Relaxed crystal structures

Ca2ZnSi3 (P6/mmm), relaxed in r2SCAN:
{"group": "P6/mmm", "cell": {"a": 8.092, "c": 4.387}, "sites": [["Ca", "1a", 0, 0, 0], ["Ca", "3f", 0.5, 0, 0], ["Zn", "2d", "1/3", "2/3", 0.5], ["Si", "6m", 0.1661, 0.3322, 0.5]]}

NaCaSi4 (I-4m2), relaxed in r2SCAN:
{"group": "I-4m2", "cell": {"a": 4.157, "c": 13.822}, "sites": [["Ca", "2a", 0, 0, 0], ["Na", "2c", 0, 0.5, 0.25], ["Si", "4e", 0, 0, 0.4175], ["Si", "4f", 0, 0.5, 0.6671]]}

Ca3Ag2Si4 (Pbam), relaxed in r2SCAN:
{"group": "Pbam", "cell": {"a": 12.728, "b": 7.306, "c": 4.194}, "sites": [["Ca", "2c", 0, 0.5, 0], ["Ca", "4g", 0.1652, -0.0052, 0], ["Si", "4h", 0.0002, 0.1624, 0.5], ["Si", "4h", 0.1612, 0.3145, 0.5], ["Ag", "4h", 0.1652, 0.6567, 0.5]]}

CaSiP (Cmcm), relaxed in r2SCAN:
{"group": "Cmcm", "cell": {"a": 4.185, "b": 16.399, "c": 4.003}, "sites": [["Ca", "4c", 0, 0.1533, 0.25], ["Si", "4c", 0, 0.4643, 0.25], ["P", "4c", 0, 0.3328, 0.25]]}

Ca2YGe2Si2 (P-4m2), relaxed in r2SCAN:
{"group": "P-4m2", "cell": {"a": 4.169, "c": 8.908}, "sites": [["Y", "1b", 0.5, 0.5, 0], ["Ca", "2g", 0, 0.5, 0.3667], ["Si", "2e", 0, 0, 0.127], ["Ge", "2g", 0, 0.5, 0.7203]]}

Ca2LaGe2Si2 (P-4m2), relaxed in r2SCAN:
{"group": "P-4m2", "cell": {"a": 4.309, "c": 8.889}, "sites": [["La", "1b", 0.5, 0.5, 0], ["Ca", "2g", 0, 0.5, 0.3664], ["Si", "2e", 0, 0, 0.1298], ["Ge", "2g", 0, 0.5, 0.7178]]}

Ca2YSi4 (P-4m2), relaxed in r2SCAN:
{"group": "P-4m2", "cell": {"a": 4.114, "c": 8.855}, "sites": [["Y", "1b", 0.5, 0.5, 0], ["Ca", "2g", 0, 0.5, 0.37], ["Si", "2e", 0, 0, 0.129], ["Si", "2g", 0, 0.5, 0.7277]]}

Ca3YGeSi5 (Amm2), relaxed in r2SCAN:
{"group": "Amm2", "cell": {"a": 4.371, "b": 3.986, "c": 24.476}, "sites": [["Y", "2b", 0.5, 0, 0.5687], ["Ca", "2b", 0.5, 0, 0.2001], ["Ca", "2a", 0, 0, 0.4261], ["Ca", "2a", 0, 0, 0.7982], ["Ge", "2a", 0, 0, 0.6711], ["Si", "2a", 0, 0, 0.019], ["Si", "2a", 0, 0, 0.1124], ["Si", "2b", 0.5, 0, 0.9782], ["Si", "2b", 0.5, 0, 0.8826], ["Si", "2b", 0.5, 0, 0.3263]]}

Ca2YGe2Si2 (P42/nmc), relaxed in r2SCAN:
{"group": "P4_2/nmc", "origin": 1, "cell": {"a": 4.171, "c": 17.832}, "sites": [["Y", "2a", 0, 0, 0], ["Si", "4c", 0, 0, 0.4365], ["Ge", "4d", 0, 0.5, 0.1399], ["Ca", "4d", 0, 0.5, 0.317]]}

Ca3LuGeSi5 (Amm2), relaxed in r2SCAN:
{"group": "Amm2", "cell": {"a": 4.35, "b": 3.952, "c": 24.412}, "sites": [["Lu", "2b", 0.5, 0, 0.5675], ["Ca", "2b", 0.5, 0, 0.1988], ["Ca", "2a", 0, 0, 0.4259], ["Ca", "2a", 0, 0, 0.7975], ["Ge", "2a", 0, 0, 0.67], ["Si", "2a", 0, 0, 0.0188], ["Si", "2a", 0, 0, 0.1113], ["Si", "2b", 0.5, 0, 0.9786], ["Si", "2b", 0.5, 0, 0.8824], ["Si", "2b", 0.5, 0, 0.3256]]}

Ca3LuSi6 (Amm2), relaxed in r2SCAN:
{"group": "Amm2", "cell": {"a": 4.351, "b": 3.932, "c": 24.319}, "sites": [["Lu", "2b", 0.5, 0, 0.5675], ["Ca", "2b", 0.5, 0, 0.1977], ["Ca", "2a", 0, 0, 0.4252], ["Ca", "2a", 0, 0, 0.7956], ["Si", "2a", 0, 0, 0.6665], ["Si", "2a", 0, 0, 0.0181], ["Si", "2a", 0, 0, 0.1113], ["Si", "2b", 0.5, 0, 0.9783], ["Si", "2b", 0.5, 0, 0.8818], ["Si", "2b", 0.5, 0, 0.3246]]}

Ca3LuGeSi5 (Amm2), relaxed in PBE:
{"group": "Amm2", "cell": {"a": 4.317, "b": 3.984, "c": 24.465}, "sites": [["Ca", "2b", 0.5, 0, 0.57], ["Ca", "2b", 0.5, 0, 0.2007], ["Ca", "2a", 0, 0, 0.4252], ["Lu", "2a", 0, 0, 0.7986], ["Ge", "2a", 0, 0, 0.6758], ["Si", "2a", 0, 0, 0.0194], ["Si", "2a", 0, 0, 0.1144], ["Si", "2b", 0.5, 0, 0.9754], ["Si", "2b", 0.5, 0, 0.8792], ["Si", "2b", 0.5, 0, 0.3193]]}

Ca5Y2Ge2Si8 (Amm2), relaxed in r2SCAN:
{"group": "Amm2", "cell": {"a": 4.298, "b": 4.029, "c": 42.253}, "sites": [["Ca", "2a", 0, 0, 0.8815], ["Ca", "2a", 0, 0, 0.4563], ["Ca", "2b", 0.5, 0, 0.1142], ["Ca", "2a", 0, 0, 0.6695], ["Ca", "2b", 0.5, 0, 0.325], ["Y", "2b", 0.5, 0, 0.5385], ["Y", "2b", 0.5, 0, 0.7476], ["Ge", "2b", 0.5, 0, 0.1898], ["Ge", "2a", 0, 0, 0.8074], ["Si", "2b", 0.5, 0, 0.3984], ["Si", "2b", 0.5, 0, 0.9307], ["Si", "2b", 0.5, 0, 0.9859], ["Si", "2a", 0, 0, 0.0103], ["Si", "2a", 0, 0, 0.0645], ["Si", "2a", 0, 0, 0.596], ["Si", "2a", 0, 0, 0.2201], ["Si", "2a", 0, 0, 0.2738]]}
